Relaxed point defects in CdBeTe2 (P-42c)

Each is one defect in a periodic cell, named by the atoms that it adds and removes. Nearby atoms may have rearranged, and its site needn't be the most stable one. Unless it was free, the lattice is the bulk crystal's, which may come from another functional.

One interstitial H atom (Be16Cd16HTe32, charge +1), relaxed in r2SCAN+rVV10:
65
Lattice="-12.2646 0 0 0 -12.2646 0 -6.1323 -6.1323 11.8845" pbc="T T T"
Be -3.094 -9.24 0.003
Be -9.199 -3.098 0.006
Be -3.07 -3.099 0.016
Te -10.273 -10.954 1.323
Te -1.871 -7.588 1.419
Te -4.323 -10.79 1.492
Te -7.94 -7.663 1.471
Te -10.453 -4.656 1.478
Te -4.354 -4.64 1.481
Te -7.927 -1.527 1.467
Te -1.822 -1.537 1.507
H -11.14 -9.798 2.206
Be -3.1 -12.314 2.977
Cd -6.132 -9.221 2.965
Be -9.206 -6.161 2.953
Be -3.113 -6.135 2.98
Cd -12.265 -3.108 2.966
Cd -6.142 -3.097 2.985
Be -9.13 -12.361 3.051
Cd -12.679 -8.839 3.374
Te -10.455 -13.826 4.476
Te -4.333 -13.815 4.48
Te -14.141 -10.845 4.536
Te -7.943 -10.779 4.476
Te -10.44 -7.677 4.482
Te -4.327 -7.68 4.475
Te -14.087 -4.654 4.457
Te -7.957 -4.664 4.452
Cd -6.138 -12.302 5.943
Cd -6.148 -6.166 5.926
Cd -12.281 -6.141 5.947
Cd -12.241 -12.311 5.954
Be -9.204 -9.261 5.986
Be -3.114 -9.239 5.997
Be -15.333 -3.105 5.954
Be -9.19 -3.114 5.952
Te -13.765 -14.113 7.418
Te -7.634 -14.116 7.423
Te -10.774 -10.49 7.441
Te -13.763 -7.984 7.417
Te -7.638 -7.977 7.424
Te -10.758 -4.353 7.417
Te -4.647 -4.353 7.415
Te -4.668 -10.487 7.452
Be -12.241 -15.354 8.9
Be -6.123 -15.362 8.918
Cd -15.327 -12.296 8.891
Cd -9.191 -12.303 8.903
Be -12.264 -9.227 8.935
Be -6.147 -9.223 8.942
Cd -15.343 -6.168 8.866
Cd -9.202 -6.166 8.9
Te -13.741 -16.638 10.351
Te -7.656 -16.593 10.402
Te -16.871 -14.118 10.408
Te -10.756 -14.102 10.405
Te -13.788 -10.476 10.401
Te -7.654 -10.48 10.412
Te -16.882 -7.961 10.413
Te -10.743 -7.976 10.41
Be -15.221 -15.322 11.794
Cd -18.363 -12.276 11.843
Cd -6.228 -6.202 11.817
Cd -12.266 -12.282 11.854
Cd -12.239 -6.157 11.861

One interstitial H atom (Be16Cd16HTe32, charge -1), loosely relaxed in r2SCAN+rVV10:
65
Lattice="-12.2646 0 0 0 -12.2646 0 -6.1323 -6.1323 11.8845" pbc="T T T"
Cd -12.207 -12.269 0.024
Cd -6.063 -12.284 0.044
Be -3.025 -9.202 0.029
Cd -12.186 -6.158 0.036
Be -9.155 -3.108 0.043
Cd -6.137 -6.161 0.127
Be -3.014 -3.084 0.055
Te -4.289 -10.738 1.535
Te -1.76 -7.636 1.521
Te -10.395 -4.654 1.544
Te -4.263 -4.64 1.527
Te -7.906 -1.504 1.509
Te -1.795 -1.491 1.508
Te -10.444 -10.804 1.6
Te -7.963 -7.607 1.55
Be -9.151 -12.288 3.039
Be -3.024 -12.24 3.014
Cd -12.195 -9.157 3.023
Cd -6.128 -9.109 2.959
Be -3.007 -6.139 3.031
Cd -12.221 -3.053 2.953
Cd -6.073 -3.056 2.987
Be -9.075 -6.121 3.058
Te -10.424 -13.792 4.503
Te -4.273 -13.756 4.492
Te -14.023 -10.733 4.499
Te -7.893 -10.742 4.495
Te -4.255 -7.661 4.516
Te -10.4 -7.615 4.545
Te -14.01 -4.613 4.489
Te -7.884 -4.575 4.526
Cd -6.092 -6.154 5.946
Be -15.283 -15.324 5.954
Be -9.163 -15.324 5.99
Cd -12.224 -12.26 5.955
Cd -6.1 -12.262 5.958
Be -15.271 -9.201 6.013
Be -9.155 -9.204 5.993
Cd -12.257 -6.153 6.006
Te -13.704 -14.081 7.445
Te -7.64 -14.041 7.441
Te -4.617 -4.281 7.376
Te -4.586 -10.473 7.461
Te -10.739 -10.445 7.459
Te -7.577 -7.959 7.474
Te -13.77 -7.923 7.514
Te -10.715 -4.325 7.45
Be -12.168 -15.303 8.944
Be -6.129 -15.298 8.895
Cd -15.269 -12.281 8.942
Cd -9.158 -6.139 8.946
Cd -9.176 -12.242 8.957
Be -12.239 -9.194 8.964
Be -6.075 -9.233 8.977
Cd -15.386 -6.035 9.015
Te -13.6 -16.602 10.403
Te -7.609 -16.582 10.431
Te -16.887 -14.082 10.367
H -16.63 -17.086 10.461
Te -10.708 -14.033 10.467
Te -13.715 -10.478 10.453
Te -7.591 -10.477 10.458
Te -16.846 -8.006 10.465
Te -10.695 -7.965 10.452
Be -15.903 -16.187 11.2

One interstitial H atom (Be16Cd16HTe32, atomic moments summing to 0.6 μB), loosely relaxed in r2SCAN+rVV10:
65
Lattice="-12.2646 0 0 0 -12.2646 0 -6.1323 -6.1323 11.8845" pbc="T T T"
Be -3.093 -9.213 0.025
Cd -12.26 -6.173 0.001
Be -9.188 -3.115 0.009
Be -3.065 -3.079 0.02
Te -10.128 -11.056 1.163
Te -4.336 -10.791 1.489
Te -7.952 -7.652 1.484
Te -1.891 -7.592 1.467
Te -10.457 -4.665 1.488
Te -4.335 -4.632 1.477
Te -7.863 -1.606 1.484
Te -1.821 -1.505 1.51
H -11.396 -9.997 2.232
Be -9.111 -12.364 2.96
Be -3.102 -12.288 3.007
Cd -6.14 -9.216 2.964
Be -9.209 -6.159 2.995
Be -3.115 -6.13 2.984
Cd -12.264 -3.091 2.958
Cd -6.103 -3.126 3.015
Cd -12.508 -9.023 3.191
Te -10.447 -13.796 4.448
Te -7.972 -10.768 4.446
Te -4.334 -13.807 4.498
Te -14.183 -10.787 4.545
Te -4.347 -7.663 4.484
Te -10.443 -7.636 4.516
Te -7.948 -4.652 4.473
Te -14.094 -4.634 4.458
Cd -12.267 -12.274 5.899
Cd -6.167 -12.279 5.92
Cd -12.296 -6.136 5.95
Be -9.194 -3.087 5.942
Be -9.212 -9.223 5.969
Be -3.132 -9.224 6.006
Cd -6.155 -6.161 5.955
Be -15.33 -3.094 5.97
Te -13.748 -14.094 7.411
Te -7.635 -14.099 7.429
Te -10.78 -10.482 7.423
Te -13.78 -7.973 7.435
Te -7.635 -7.983 7.444
Te -10.751 -4.334 7.407
Te -4.642 -4.348 7.439
Te -4.68 -10.495 7.453
Be -6.128 -15.351 8.934
Be -12.214 -15.331 8.889
Cd -15.337 -12.303 8.887
Cd -9.197 -12.279 8.903
Be -12.264 -9.224 8.929
Cd -15.342 -6.164 8.92
Cd -9.199 -6.148 8.898
Be -6.144 -9.244 8.952
Te -13.705 -16.606 10.328
Te -7.658 -16.587 10.421
Te -16.874 -14.108 10.419
Te -10.748 -14.08 10.409
Te -13.783 -10.491 10.39
Te -7.651 -10.485 10.432
Te -16.884 -7.996 10.411
Te -10.742 -7.965 10.405
Be -15.227 -15.345 11.812
Cd -6.178 -6.18 11.836
Cd -12.27 -12.279 11.878
Cd -12.266 -6.158 11.859
